Relaxed surfaces of Ba2ZnSe3 (Pnma)

Miller indices refer to the conventional cell with roughly a = 9.2 Å, b = 4.4 Å, c = 17.8 Å. A slab's termination, or an adsorbate's site, needn't be the most stable one. Unless it was free, the lattice is the bulk crystal's, which may come from another functional.

A (111) slab (16 Ba, 24 Se and 8 Zn atoms), relaxed in r2SCAN+rVV10 with the first 18 atoms held:
48
Lattice="10.1134 0 0 1.9155 18.0872 0 0 0 24.4567" pbc="T T F"
Se 1.383 7.514 10.843
Se 8.945 13.443 10.91
Zn 8.575 15.852 11.268
Se 9.098 4.282 11.434
Se 7.519 7.934 11.472
Se 5.482 1.975 11.63
Ba 5.824 12.986 11.766
Se 1.504 1.327 12.019
Zn 9.468 6.612 12.141
Zn 2.561 11.475 12.316
Se 10.525 16.76 12.438
Ba 6.205 5.102 12.69
Se 6.547 16.112 12.827
Se 4.51 10.154 12.985
Se 2.93 13.805 13.022
Zn 3.453 2.236 13.189
Se 3.084 4.644 13.546
Se 10.646 10.573 13.614
Ba 7.573 14.055 8.111
Se 3.234 2.23 8.191
Se 6.371 11.165 8.77
Zn 4.387 12.425 8.861
Se 4.648 14.827 8.92
Se 8.726 16.874 9.05
Zn 4.826 3.233 9.535
Se 2.389 11.475 9.733
Se 4.981 5.539 9.787
Ba 5.707 17.875 9.987
Ba 4.59 8.697 10.112
Ba 1.681 14.668 10.229
Ba 1.951 4.433 10.319
Ba 8.481 1.225 10.588
Ba 9.619 10.118 10.582
Ba 2.41 7.969 13.874
Ba 3.548 16.862 13.869
Ba 10.078 13.654 14.138
Ba 10.348 3.419 14.228
Ba 7.439 9.39 14.345
Ba 6.322 0.212 14.47
Se 9.64 6.612 14.724
Se 7.048 12.549 14.669
Zn 7.202 14.854 14.922
Se 3.303 1.213 15.406
Se 7.381 3.26 15.536
Zn 7.642 5.662 15.596
Se 5.658 6.922 15.686
Ba 4.456 4.032 16.346
Se 8.795 15.857 16.266

A (111) slab with H added as an adsorbate (16 Ba, 1 H, 24 Se and 8 Zn atoms, net moment 1 μB), relaxed in r2SCAN+rVV10 with the first 30 atoms held:
49
Lattice="10.1134 0 0 1.9155 18.0872 0 0 0 24.4567" pbc="T T F"
Se 3.234 2.23 6.941
Ba 7.573 14.055 6.861
Se 6.371 11.165 7.52
Zn 4.387 12.425 7.611
Se 4.648 14.827 7.67
Se 8.726 16.874 7.8
Zn 4.826 3.233 8.285
Se 4.981 5.539 8.537
Se 2.389 11.475 8.483
Ba 5.707 17.875 8.737
Ba 4.59 8.697 8.862
Ba 1.681 14.668 8.979
Ba 1.951 4.433 9.069
Ba 8.481 1.225 9.338
Ba 9.619 10.118 9.332
Se 1.383 7.514 9.593
Se 8.945 13.443 9.66
Zn 8.575 15.852 10.018
Se 9.098 4.282 10.184
Se 7.519 7.934 10.222
Se 5.482 1.975 10.38
Ba 5.824 12.986 10.516
Se 1.504 1.327 10.769
Zn 9.468 6.612 10.891
Zn 2.561 11.475 11.066
Se 10.525 16.76 11.188
Ba 6.205 5.102 11.44
Se 6.547 16.112 11.577
Se 4.51 10.154 11.735
Se 2.93 13.805 11.772
Zn 3.476 2.249 11.89
Se 10.642 10.58 12.24
Se 3.093 4.709 12.297
Ba 2.396 7.966 12.617
Ba 3.624 16.811 12.696
Ba 9.961 13.707 12.757
Ba 10.381 3.407 12.961
Ba 7.469 9.349 13.101
Ba 6.299 0.055 13.279
Se 9.65 6.617 13.472
Se 7.021 12.602 13.606
Zn 6.403 14.916 13.963
Se 3.364 1.257 14.129
Se 7.398 3.226 14.264
Zn 7.669 5.624 14.346
Se 5.704 6.92 14.442
H 4.988 15.454 14.416
Se 8.496 15.417 15.045
Ba 4.478 4.04 15.083

A (111) slab with H added as an adsorbate (16 Ba, 1 H, 24 Se and 8 Zn atoms, net moment 1 μB), relaxed in r2SCAN+rVV10 with the first 30 atoms held:
49
Lattice="10.1134 0 0 1.9155 18.0872 0 0 0 24.4567" pbc="T T F"
Se 3.234 2.23 6.941
Ba 7.573 14.055 6.861
Se 6.371 11.165 7.52
Zn 4.387 12.425 7.611
Se 4.648 14.827 7.67
Se 8.726 16.874 7.8
Zn 4.826 3.233 8.285
Se 4.981 5.539 8.537
Se 2.389 11.475 8.483
Ba 5.707 17.875 8.737
Ba 4.59 8.697 8.862
Ba 1.681 14.668 8.979
Ba 1.951 4.433 9.069
Ba 8.481 1.225 9.338
Ba 9.619 10.118 9.332
Se 1.383 7.514 9.593
Se 8.945 13.443 9.66
Zn 8.575 15.852 10.018
Se 9.098 4.282 10.184
Se 7.519 7.934 10.222
Se 5.482 1.975 10.38
Ba 5.824 12.986 10.516
Se 1.504 1.327 10.769
Zn 9.468 6.612 10.891
Zn 2.561 11.475 11.066
Se 10.525 16.76 11.188
Ba 6.205 5.102 11.44
Se 6.547 16.112 11.577
Se 4.51 10.154 11.735
Se 2.93 13.805 11.772
Zn 3.455 2.249 11.919
Se 10.673 10.548 12.23
Se 3.06 4.664 12.263
Ba 3.533 16.896 12.632
Ba 2.415 7.903 12.665
Ba 10.076 13.605 12.842
Ba 10.304 3.478 13.012
Ba 7.429 9.296 13.119
Ba 6.319 0.219 13.238
Se 9.564 6.635 13.392
Se 7.004 12.512 13.457
Zn 7.16 14.832 13.602
Se 7.281 3.224 14.007
Se 3.312 1.214 14.134
Se 5.55 6.896 14.177
Zn 7.661 5.705 14.762
Se 8.753 15.754 14.998
Ba 4.502 4.054 15.085
H 8.029 5.664 16.284

A (111) slab with H added as an adsorbate (16 Ba, 1 H, 24 Se and 8 Zn atoms), relaxed in r2SCAN+rVV10 with the first 30 atoms held:
49
Lattice="10.1134 0 0 1.9155 18.0872 0 0 0 24.4567" pbc="T T F"
Se 3.234 2.23 6.941
Ba 7.573 14.055 6.861
Se 6.371 11.165 7.52
Zn 4.387 12.425 7.611
Se 4.648 14.827 7.67
Se 8.726 16.874 7.8
Zn 4.826 3.233 8.285
Se 4.981 5.539 8.537
Se 2.389 11.475 8.483
Ba 5.707 17.875 8.737
Ba 4.59 8.697 8.862
Ba 1.681 14.668 8.979
Ba 1.951 4.433 9.069
Ba 8.481 1.225 9.338
Ba 9.619 10.118 9.332
Se 1.383 7.514 9.593
Se 8.945 13.443 9.66
Zn 8.575 15.852 10.018
Se 9.098 4.282 10.184
Se 7.519 7.934 10.222
Se 5.482 1.975 10.38
Ba 5.824 12.986 10.516
Se 1.504 1.327 10.769
Zn 9.468 6.612 10.891
Zn 2.561 11.475 11.066
Se 10.525 16.76 11.188
Ba 6.205 5.102 11.44
Se 6.547 16.112 11.577
Se 4.51 10.154 11.735
Se 2.93 13.805 11.772
Zn 3.442 2.287 11.882
Se 10.659 10.546 12.237
Se 3.082 4.724 12.29
Ba 2.413 7.974 12.611
Ba 3.608 16.809 12.704
Ba 9.996 13.598 12.766
Ba 10.36 3.42 12.972
Ba 6.226 0.288 13.143
Ba 7.42 9.4 13.086
Se 9.646 6.619 13.478
Se 7.097 12.568 13.489
Zn 6.768 14.902 13.831
Se 3.302 1.296 14.133
Se 7.361 3.267 14.272
Zn 7.649 5.671 14.346
Se 5.674 6.948 14.449
Se 9.055 15.879 14.92
Ba 4.44 4.093 15.088
H 8.527 15.545 16.24

A (111) slab with H added as an adsorbate (16 Ba, 1 H, 24 Se and 8 Zn atoms, net moment 1 μB), relaxed in r2SCAN+rVV10 with the first 30 atoms held:
49
Lattice="10.1134 0 0 1.9155 18.0872 0 0 0 24.4567" pbc="T T F"
Se 3.234 2.23 6.941
Ba 7.573 14.055 6.861
Se 6.371 11.165 7.52
Zn 4.387 12.425 7.611
Se 4.648 14.827 7.67
Se 8.726 16.874 7.8
Zn 4.826 3.233 8.285
Se 4.981 5.539 8.537
Se 2.389 11.475 8.483
Ba 5.707 17.875 8.737
Ba 4.59 8.697 8.862
Ba 1.681 14.668 8.979
Ba 1.951 4.433 9.069
Ba 8.481 1.225 9.338
Ba 9.619 10.118 9.332
Se 1.383 7.514 9.593
Se 8.945 13.443 9.66
Zn 8.575 15.852 10.018
Se 9.098 4.282 10.184
Se 7.519 7.934 10.222
Se 5.482 1.975 10.38
Ba 5.824 12.986 10.516
Se 1.504 1.327 10.769
Zn 9.468 6.612 10.891
Zn 2.561 11.475 11.066
Se 10.525 16.76 11.188
Ba 6.205 5.102 11.44
Se 6.547 16.112 11.577
Se 4.51 10.154 11.735
Se 2.93 13.805 11.772
Zn 3.442 2.286 11.884
Se 10.659 10.554 12.236
Se 3.084 4.723 12.289
Ba 2.412 7.978 12.61
Ba 3.641 16.801 12.72
Ba 9.977 13.613 12.768
Ba 10.362 3.42 12.972
Ba 6.227 0.286 13.145
Ba 7.421 9.409 13.085
Se 9.649 6.619 13.478
Se 7.096 12.564 13.481
Zn 6.693 14.887 13.88
Se 3.306 1.304 14.138
Se 7.365 3.268 14.272
Zn 7.65 5.673 14.342
Se 5.679 6.953 14.452
Se 9.045 15.881 14.926
Ba 4.447 4.098 15.092
H 8.482 15.582 16.24

A (111) slab with H added as an adsorbate (16 Ba, 1 H, 24 Se and 8 Zn atoms), relaxed in r2SCAN+rVV10 with the first 30 atoms held:
49
Lattice="10.1134 0 0 1.9155 18.0872 0 0 0 24.4567" pbc="T T F"
Se 3.234 2.23 6.941
Ba 7.573 14.055 6.861
Se 6.371 11.165 7.52
Zn 4.387 12.425 7.611
Se 4.648 14.827 7.67
Se 8.726 16.874 7.8
Zn 4.826 3.233 8.285
Se 4.981 5.539 8.537
Se 2.389 11.475 8.483
Ba 5.707 17.875 8.737
Ba 4.59 8.697 8.862
Ba 1.681 14.668 8.979
Ba 1.951 4.433 9.069
Ba 8.481 1.225 9.338
Ba 9.619 10.118 9.332
Se 1.383 7.514 9.593
Se 8.945 13.443 9.66
Zn 8.575 15.852 10.018
Se 9.098 4.282 10.184
Se 7.519 7.934 10.222
Se 5.482 1.975 10.38
Ba 5.824 12.986 10.516
Se 1.504 1.327 10.769
Zn 9.468 6.612 10.891
Zn 2.561 11.475 11.066
Se 10.525 16.76 11.188
Ba 6.205 5.102 11.44
Se 6.547 16.112 11.577
Se 4.51 10.154 11.735
Se 2.93 13.805 11.772
Zn 3.469 2.27 11.884
Se 3.087 4.731 12.298
Se 10.619 10.616 12.261
Ba 2.381 7.976 12.617
Ba 3.629 16.836 12.723
Ba 9.973 13.792 12.786
Ba 10.384 3.401 12.975
Ba 7.495 9.275 13.09
Ba 6.315 0.164 13.265
H 5.518 12.198 13.381
Se 9.645 6.621 13.476
Se 6.89 12.575 13.769
Zn 6.76 15.13 14.016
Se 3.314 1.29 14.128
Se 7.39 3.261 14.278
Zn 7.655 5.644 14.355
Se 5.687 6.938 14.445
Se 8.826 15.748 15.011
Ba 4.46 4.055 15.094

A (111) slab with H added as an adsorbate (16 Ba, 1 H, 24 Se and 8 Zn atoms, net moment 1 μB), relaxed in r2SCAN+rVV10 with the first 30 atoms held:
49
Lattice="10.1134 0 0 1.9155 18.0872 0 0 0 24.4567" pbc="T T F"
Se 3.234 2.23 6.941
Ba 7.573 14.055 6.861
Se 6.371 11.165 7.52
Zn 4.387 12.425 7.611
Se 4.648 14.827 7.67
Se 8.726 16.874 7.8
Zn 4.826 3.233 8.285
Se 4.981 5.539 8.537
Se 2.389 11.475 8.483
Ba 5.707 17.875 8.737
Ba 4.59 8.697 8.862
Ba 1.681 14.668 8.979
Ba 1.951 4.433 9.069
Ba 8.481 1.225 9.338
Ba 9.619 10.118 9.332
Se 1.383 7.514 9.593
Se 8.945 13.443 9.66
Zn 8.575 15.852 10.018
Se 9.098 4.282 10.184
Se 7.519 7.934 10.222
Se 5.482 1.975 10.38
Ba 5.824 12.986 10.516
Se 1.504 1.327 10.769
Zn 9.468 6.612 10.891
Zn 2.561 11.475 11.066
Se 10.525 16.76 11.188
Ba 6.205 5.102 11.44
Se 6.547 16.112 11.577
Se 4.51 10.154 11.735
Se 2.93 13.805 11.772
Zn 3.47 2.267 11.885
Se 3.089 4.73 12.296
Se 10.622 10.619 12.255
Ba 2.382 7.979 12.617
Ba 3.676 16.815 12.747
Ba 9.947 13.808 12.789
Ba 10.388 3.397 12.974
Ba 7.503 9.28 13.092
Ba 6.316 0.148 13.267
H 5.548 12.157 13.383
Se 9.65 6.619 13.474
Se 6.916 12.556 13.764
Se 3.32 1.299 14.132
Zn 6.687 15.127 14.129
Se 7.394 3.259 14.275
Zn 7.659 5.643 14.351
Se 5.694 6.94 14.444
Se 8.813 15.745 15.018
Ba 4.469 4.058 15.095

A (111) slab with H added as an adsorbate (16 Ba, 1 H, 24 Se and 8 Zn atoms, net moment 1 μB), relaxed in r2SCAN+rVV10 with the first 30 atoms held:
49
Lattice="10.1134 0 0 1.9155 18.0872 0 0 0 24.4567" pbc="T T F"
Se 3.234 2.23 6.941
Ba 7.573 14.055 6.861
Se 6.371 11.165 7.52
Zn 4.387 12.425 7.611
Se 4.648 14.827 7.67
Se 8.726 16.874 7.8
Zn 4.826 3.233 8.285
Se 4.981 5.539 8.537
Se 2.389 11.475 8.483
Ba 5.707 17.875 8.737
Ba 4.59 8.697 8.862
Ba 1.681 14.668 8.979
Ba 1.951 4.433 9.069
Ba 8.481 1.225 9.338
Ba 9.619 10.118 9.332
Se 1.383 7.514 9.593
Se 8.945 13.443 9.66
Zn 8.575 15.852 10.018
Se 9.098 4.282 10.184
Se 7.519 7.934 10.222
Se 5.482 1.975 10.38
Ba 5.824 12.986 10.516
Se 1.504 1.327 10.769
Zn 9.468 6.612 10.891
Zn 2.561 11.475 11.066
Se 10.525 16.76 11.188
Ba 6.205 5.102 11.44
Se 6.547 16.112 11.577
Se 4.51 10.154 11.735
Se 2.93 13.805 11.772
Zn 3.453 2.264 11.894
Se 3.095 4.699 12.133
Se 10.679 10.541 12.232
Ba 3.539 16.906 12.627
Ba 2.423 7.892 12.681
Ba 10.082 13.615 12.843
Ba 7.421 9.345 13.114
Ba 6.336 0.277 13.234
Ba 10.453 3.511 13.279
Se 9.552 6.706 13.429
Se 7.024 12.544 13.461
Zn 7.182 14.868 13.605
Se 3.362 1.177 14.071
Se 7.299 3.301 14.226
Zn 7.571 5.673 14.332
Se 5.592 6.965 14.358
Se 8.788 15.799 14.983
Ba 4.172 4.111 15.135
H 1.695 4.279 15.275

A (111) slab (16 Ba, 24 Se and 8 Zn atoms), relaxed in r2SCAN+rVV10 with the first 30 atoms held:
48
Lattice="10.1134 0 0 1.9155 18.0872 0 0 0 24.4567" pbc="T T F"
Se 3.234 2.23 6.941
Ba 7.573 14.055 6.861
Se 6.371 11.165 7.52
Zn 4.387 12.425 7.611
Se 4.648 14.827 7.67
Se 8.726 16.874 7.8
Zn 4.826 3.233 8.285
Se 4.981 5.539 8.537
Se 2.389 11.475 8.483
Ba 5.707 17.875 8.737
Ba 4.59 8.697 8.862
Ba 1.681 14.668 8.979
Ba 1.951 4.433 9.069
Ba 8.481 1.225 9.338
Ba 9.619 10.118 9.332
Se 1.383 7.514 9.593
Se 8.945 13.443 9.66
Zn 8.575 15.852 10.018
Se 9.098 4.282 10.184
Se 7.519 7.934 10.222
Se 5.482 1.975 10.38
Ba 5.824 12.986 10.516
Se 1.504 1.327 10.769
Zn 9.468 6.612 10.891
Zn 2.561 11.475 11.066
Se 10.525 16.76 11.188
Ba 6.205 5.102 11.44
Se 6.547 16.112 11.577
Se 4.51 10.154 11.735
Se 2.93 13.805 11.772
Zn 3.468 2.254 11.901
Se 10.665 10.553 12.238
Se 3.091 4.695 12.3
Ba 2.415 7.968 12.615
Ba 3.549 16.866 12.625
Ba 10.085 13.634 12.877
Ba 10.362 3.43 12.976
Ba 7.431 9.378 13.086
Ba 6.33 0.205 13.227
Se 7.063 12.533 13.411
Se 9.643 6.622 13.473
Zn 7.208 14.842 13.664
Se 3.313 1.234 14.129
Se 7.385 3.266 14.275
Zn 7.647 5.667 14.345
Se 5.667 6.931 14.446
Se 8.808 15.836 15.005
Ba 4.461 4.042 15.092

A (111) slab (16 Ba, 24 Se and 8 Zn atoms), relaxed in HSE06+D4 with the first 30 atoms held:
48
Lattice="10.1134 0 0 1.9155 18.0872 0 0 0 24.4567" pbc="T T F"
Se 3.234 2.23 6.941
Ba 7.573 14.055 6.861
Se 6.371 11.165 7.52
Zn 4.387 12.425 7.611
Se 4.648 14.827 7.67
Se 8.726 16.874 7.8
Zn 4.826 3.233 8.285
Se 4.981 5.539 8.537
Se 2.389 11.475 8.483
Ba 5.707 17.875 8.737
Ba 4.59 8.697 8.862
Ba 1.681 14.668 8.979
Ba 1.951 4.433 9.069
Ba 8.481 1.225 9.338
Ba 9.619 10.118 9.332
Se 1.383 7.514 9.593
Se 8.945 13.443 9.66
Zn 8.575 15.852 10.018
Se 9.098 4.282 10.184
Se 7.519 7.934 10.222
Se 5.482 1.975 10.38
Ba 5.824 12.986 10.516
Se 1.504 1.327 10.769
Zn 9.468 6.612 10.891
Zn 2.561 11.475 11.066
Se 10.525 16.76 11.188
Ba 6.205 5.102 11.44
Se 6.547 16.112 11.577
Se 4.51 10.154 11.735
Se 2.93 13.805 11.772
Zn 3.479 2.25 11.891
Se 10.659 10.53 12.226
Se 3.094 4.696 12.291
Ba 2.42 7.972 12.59
Ba 3.572 16.888 12.637
Ba 10.109 13.586 12.919
Ba 10.368 3.441 12.951
Ba 7.42 9.374 13.062
Ba 6.35 0.187 13.205
Se 7.088 12.517 13.378
Se 9.679 6.622 13.473
Zn 7.218 14.833 13.647
Se 3.345 1.225 14.125
Se 7.395 3.254 14.231
Zn 7.682 5.662 14.349
Se 5.682 6.913 14.419
Se 8.845 15.83 14.976
Ba 4.479 4.032 15.052

A (111) slab with H added as an adsorbate (16 Ba, 1 H, 24 Se and 8 Zn atoms, net moment 1 μB), relaxed in HSE06+D4 with the first 30 atoms held:
49
Lattice="10.1134 0 0 1.9155 18.0872 0 0 0 24.4567" pbc="T T F"
Se 3.234 2.23 6.941
Ba 7.573 14.055 6.861
Se 6.371 11.165 7.52
Zn 4.387 12.425 7.611
Se 4.648 14.827 7.67
Se 8.726 16.874 7.8
Zn 4.826 3.233 8.285
Se 4.981 5.539 8.537
Se 2.389 11.475 8.483
Ba 5.707 17.875 8.737
Ba 4.59 8.697 8.862
Ba 1.681 14.668 8.979
Ba 1.951 4.433 9.069
Ba 8.481 1.225 9.338
Ba 9.619 10.118 9.332
Se 1.383 7.514 9.593
Se 8.945 13.443 9.66
Zn 8.575 15.852 10.018
Se 9.098 4.282 10.184
Se 7.519 7.934 10.222
Se 5.482 1.975 10.38
Ba 5.824 12.986 10.516
Se 1.504 1.327 10.769
Zn 9.468 6.612 10.891
Zn 2.561 11.475 11.066
Se 10.525 16.76 11.188
Ba 6.205 5.102 11.44
Se 6.547 16.112 11.577
Se 4.51 10.154 11.735
Se 2.93 13.805 11.772
Zn 3.456 2.281 11.878
Se 10.651 10.541 12.224
Se 3.087 4.724 12.287
Ba 2.412 7.986 12.59
Ba 3.671 16.805 12.723
Ba 9.99 13.585 12.771
Ba 10.367 3.421 12.967
Ba 6.241 0.268 13.129
Ba 7.409 9.397 13.066
Se 7.115 12.542 13.447
Se 9.68 6.619 13.478
Zn 6.691 14.865 13.889
Se 3.349 1.285 14.135
Se 7.374 3.265 14.235
Zn 7.673 5.682 14.352
Se 5.679 6.943 14.428
Se 9.067 15.869 14.903
Ba 4.472 4.084 15.061
H 8.51 15.597 16.225

A (210) slab (32 Ba, 48 Se and 16 Zn atoms), relaxed in r2SCAN+rVV10:
96
Lattice="12.6758 0 0 0 17.6618 0 0 0 28.3131" pbc="T T F"
Se 3.149 12.682 8.01
Se 9.487 13.81 8.01
Ba 12.585 12.693 8.219
Ba 6.247 13.8 8.219
Zn 9.136 11.48 8.37
Zn 2.798 15.013 8.37
Se 6.913 10.665 8.745
Se 0.575 15.827 8.745
Ba 3.967 9.489 8.841
Ba 10.305 17.003 8.841
Se 10.893 10.148 9.138
Se 4.555 16.345 9.138
Se 7.819 1.196 9.261
Se 1.481 7.635 9.261
Ba 2.303 0.731 10.217
Se 11.829 1.817 10.168
Zn 9.531 2.548 10.211
Zn 3.193 6.282 10.211
Se 5.491 7.014 10.168
Ba 8.641 8.1 10.217
Se 2.815 3.934 10.424
Se 9.153 4.897 10.424
Ba 6.099 3.728 10.597
Ba 12.437 5.103 10.597
Zn 6.299 11.249 11.175
Zn 12.637 15.244 11.175
Ba 9.656 12.636 11.437
Se 0.225 12.804 11.385
Se 6.563 13.689 11.385
Ba 3.318 13.857 11.437
Ba 0.758 9.516 11.798
Se 3.93 10.653 11.838
Se 10.268 15.84 11.838
Ba 7.096 16.977 11.798
Se 4.659 1.229 12.534
Se 10.997 7.602 12.534
Se 7.853 10.087 12.623
Se 1.515 16.406 12.623
Ba 11.732 0.812 13.324
Ba 5.394 8.019 13.324
Se 8.553 1.817 13.407
Se 2.215 7.014 13.407
Ba 2.851 3.781 13.738
Se 12.265 4.043 13.688
Se 5.927 4.788 13.688
Ba 9.189 5.05 13.738
Zn 6.256 2.356 14.018
Zn 12.593 6.475 14.018
Zn 3.149 11.187 14.295
Zn 9.487 15.306 14.295
Ba 6.553 12.612 14.575
Se 9.815 12.874 14.625
Se 3.477 13.619 14.625
Ba 0.215 13.881 14.575
Se 0.851 10.648 14.906
Se 7.189 15.845 14.906
Ba 10.348 9.643 14.989
Ba 4.01 16.85 14.989
Se 1.551 1.256 15.69
Se 7.889 7.575 15.69
Se 4.746 10.06 15.779
Se 11.084 16.433 15.779
Ba 8.646 0.685 16.515
Se 5.474 1.822 16.475
Se 11.812 7.009 16.475
Ba 2.308 8.146 16.515
Ba 12.424 3.805 16.877
Se 9.179 3.973 16.928
Se 2.842 4.858 16.928
Ba 6.086 5.026 16.877
Zn 3.105 2.418 17.138
Zn 9.443 6.413 17.138
Ba 3.306 12.559 17.716
Ba 9.644 13.934 17.716
Se 6.59 12.765 17.89
Se 0.252 13.728 17.89
Ba 7.101 9.562 18.096
Se 10.251 10.648 18.145
Zn 12.549 11.379 18.102
Zn 6.211 15.113 18.102
Se 3.913 15.845 18.145
Ba 0.763 16.931 18.096
Se 1.586 10.027 19.052
Se 7.924 16.465 19.052
Se 11.187 1.317 19.175
Se 4.85 7.514 19.175
Ba 5.437 0.659 19.472
Ba 11.775 8.172 19.472
Se 2.492 1.834 19.569
Se 8.83 6.996 19.569
Zn 0.268 2.649 19.943
Zn 6.606 6.182 19.943
Ba 9.495 3.862 20.094
Ba 3.157 4.969 20.094
Se 6.255 3.852 20.304
Se 12.593 4.979 20.304

A (311) slab (40 Ba, 60 Se and 20 Zn atoms), relaxed in r2SCAN+rVV10:
120
Lattice="16.0578 0 0 3.631 17.8379 0 0 0 28.3818" pbc="T T F"
Se 8.344 13.909 7.898
Se 6.363 8.943 8.067
Ba 15.169 0.622 8.341
Ba 8.869 10.785 8.293
Zn 7.72 16.116 8.412
Se 12.524 2.215 8.502
Se 5.475 16.952 8.507
Ba 11.225 14.939 8.776
Se 7.382 5.044 8.867
Ba 4.63 6.456 8.87
Zn 7.918 7.345 8.995
Se 11.822 11.704 9.014
Zn 14.071 12.501 9.215
Se 14.496 14.832 9.228
Se 10.14 8.018 9.513
Ba 10.493 4.611 9.585
Se 9.296 17.299 9.767
Ba 17.497 13.622 9.927
Se 15.631 11.018 10.137
Se 16.209 2.673 10.319
Zn 13.779 3.24 10.317
Se 13.496 5.659 10.348
Ba 13.184 8.913 10.395
Ba 11.42 0.038 10.541
Se 2.605 8.355 10.528
Ba 3.259 1.344 10.631
Se 4.561 13.505 10.572
Zn 4.476 15.958 10.564
Ba 5.213 10.303 10.751
Se 8.887 1.873 10.9
Se 18.071 16.65 10.934
Ba 16.612 5.792 11.187
Ba 7.662 14.483 11.227
Se 3.596 4.614 11.337
Zn 10.738 11.93 11.306
Se 8.257 11.276 11.451
Se 10.883 14.304 11.905
Ba 6.816 4.235 12.005
Se 6.209 7.523 12.118
Zn 3.812 6.994 12.197
Ba 13.929 13.233 12.442
Se 5.687 16.891 12.505
Se 12.583 2.262 12.631
Ba 9.414 8.433 12.727
Zn 10.112 2.727 12.795
Se 9.841 5.189 12.769
Ba 11.275 17.441 12.772
Se 11.957 10.538 12.867
Ba 17.526 10.071 13.043
Ba 15.674 1.145 13.138
Se 15.022 8.081 13.089
Se 17.086 13.34 13.079
Zn 16.847 15.771 13.137
Se 5.183 1.565 13.373
Se 14.41 16.341 13.411
Ba 12.995 5.423 13.572
Zn 7.07 11.523 13.747
Ba 4.089 14.247 13.766
Se 4.605 10.952 13.937
Se 16.039 4.321 13.995
Se 2.658 7.236 14.445
Se 7.281 13.867 14.387
Ba 3.173 3.941 14.616
Zn 16.249 6.665 14.635
Ba 10.325 12.765 14.81
Se 8.91 1.847 14.97
Se 18.137 16.623 15.009
Zn 6.473 2.417 15.245
Ba 7.646 17.043 15.244
Se 6.234 4.848 15.303
Ba 5.794 8.117 15.339
Se 8.298 10.107 15.293
Se 11.363 7.65 15.515
Ba 12.045 0.747 15.61
Se 13.479 13 15.612
Zn 13.208 15.461 15.587
Ba 13.906 9.756 15.655
Se 10.737 15.927 15.75
Se 1.575 1.297 15.877
Ba 9.391 4.956 15.94
Zn 3.45 11.195 16.184
Se 17.111 10.666 16.264
Ba 16.504 13.954 16.377
Se 12.436 3.884 16.477
Se 15.063 6.912 16.93
Se 3.667 13.574 17.045
Zn 12.582 6.258 17.076
Ba 15.658 3.705 17.155
Ba 6.708 12.397 17.195
Se 5.249 1.538 17.448
Se 14.433 16.315 17.482
Ba 2.049 7.885 17.631
Ba 8.269 0.312 17.841
Zn 2.786 2.23 17.818
Se 2.701 4.683 17.81
Ba 4.003 16.844 17.751
Se 4.657 9.833 17.854
Ba 10.136 9.275 17.987
Se 9.824 12.529 18.034
Zn 9.541 14.948 18.065
Se 7.111 15.515 18.063
Se 7.689 7.171 18.245
Ba 5.823 4.567 18.455
Se 14.024 0.889 18.614
Ba 12.827 13.577 18.797
Se 13.18 10.171 18.869
Se 8.823 3.356 19.154
Zn 9.249 5.687 19.166
Se 11.498 6.485 19.368
Zn 15.402 10.844 19.387
Ba 2.632 11.732 19.512
Se 15.938 13.144 19.515
Ba 12.095 3.25 19.606
Se 1.787 1.236 19.875
Se 10.796 15.974 19.88
Zn 15.6 2.072 19.97
Ba 8.151 17.566 20.041
Ba 14.451 7.403 20.088
Se 16.957 9.246 20.315
Se 14.976 4.279 20.484

A (214) slab (32 Ba, 48 Se and 16 Zn atoms), relaxed in r2SCAN+rVV10 with the first 54 atoms held:
96
Lattice="12.6758 0 0 -0.4096 21.7359 0 0 0 29.7869" pbc="T T F"
Zn 2.525 15.428 12.147
Ba 3.327 19.341 12.133
Zn 6.06 4.469 12.274
Zn 5.797 10.3 12.366
Ba 8.12 17.164 12.506
Zn 8.922 21.076 12.493
Se 6.532 20.152 12.758
Se 1.175 8.398 13.047
Ba 2.426 11.51 12.994
Se 10.476 19.266 13.046
Se 11.842 11.774 13.074
Se 3.671 4.514 13.235
Ba 0.027 0.324 13.438
Ba 8.325 7.557 13.411
Se 5.504 12.439 13.551
Se 3.286 0.484 13.662
Ba 0.465 5.366 13.802
Ba 8.764 12.599 13.775
Se 5.119 8.409 13.979
Se 9.624 1.149 14.139
Ba 6.364 1.412 14.219
Se 7.615 4.525 14.166
Se 10.58 15.393 14.167
Se 1.848 14.507 14.455
Zn 12.134 13.582 14.721
Ba 0.261 17.495 14.707
Zn 2.994 2.623 14.847
Zn 2.73 8.453 14.939
Ba 5.053 15.317 15.08
Zn 5.855 19.23 15.066
Se 3.466 18.306 15.332
Se 10.785 6.551 15.621
Ba 12.035 9.664 15.568
Se 8.775 9.927 15.648
Se 7.41 17.42 15.62
Se 0.604 2.668 15.808
Ba 5.258 5.711 15.985
Ba 9.226 20.213 16.012
Se 2.437 10.593 16.125
Se -0.19 20.374 16.236
Ba 5.697 10.753 16.349
Ba 10.075 3.52 16.376
Se 2.053 6.563 16.552
Se 4.548 2.679 16.74
Se 7.513 13.546 16.741
Se 6.148 21.039 16.713
Ba 2.888 21.302 16.793
Se 11.457 12.661 17.029
Zn 9.068 11.736 17.294
Ba 9.87 15.649 17.281
Zn 12.603 0.777 17.421
Zn 12.339 6.607 17.513
Zn 2.789 17.384 17.64
Ba 1.987 13.471 17.653
Se 7.271 11.974 8.012
Ba 6.863 9.123 9.05
Zn 8.338 12.166 10.041
Ba 11.561 19.2 10.131
Se 10.016 0.141 10.186
Se 1.006 21.397 10.229
Zn 12.186 1.111 10.313
Ba 5.292 13.552 10.343
Se 4.297 10.198 10.466
Se 2.179 13.645 10.549
Se 6.751 6.315 10.807
Se 8.668 14.33 10.945
Ba 3.121 2.252 11.016
Se 6.217 2.346 11.078
Se 12.563 3.23 11.345
Ba 11.936 14.404 11.344
Ba 3.722 7.288 11.446
Ba 9.213 3.042 11.491
Se 0.912 17.294 11.526
Se 8.223 10.224 11.615
Se 4.83 16.38 12.003
Se 0.484 16.433 17.784
Se 10.177 0.852 18.172
Ba 2.001 3.789 18.341
Ba 9.186 8.035 18.296
Se 4.402 15.518 18.26
Se 5.836 7.846 18.442
Ba 6.054 18.408 18.442
Se 12.182 8.731 18.709
Ba 2.602 8.825 18.771
Se 9.322 18.483 18.842
Se 11.648 4.761 18.98
Se 3.135 19.167 19.238
Se 1.427 0.879 19.321
Ba 0.022 19.26 19.444
Zn 6.213 9.965 19.474
Se 8.384 10.935 19.601
Se 4.308 11.416 19.558
Ba 6.428 13.613 19.656
Zn 9.651 20.646 19.746
Ba 11.536 1.954 20.737
Se 10.718 20.838 21.775
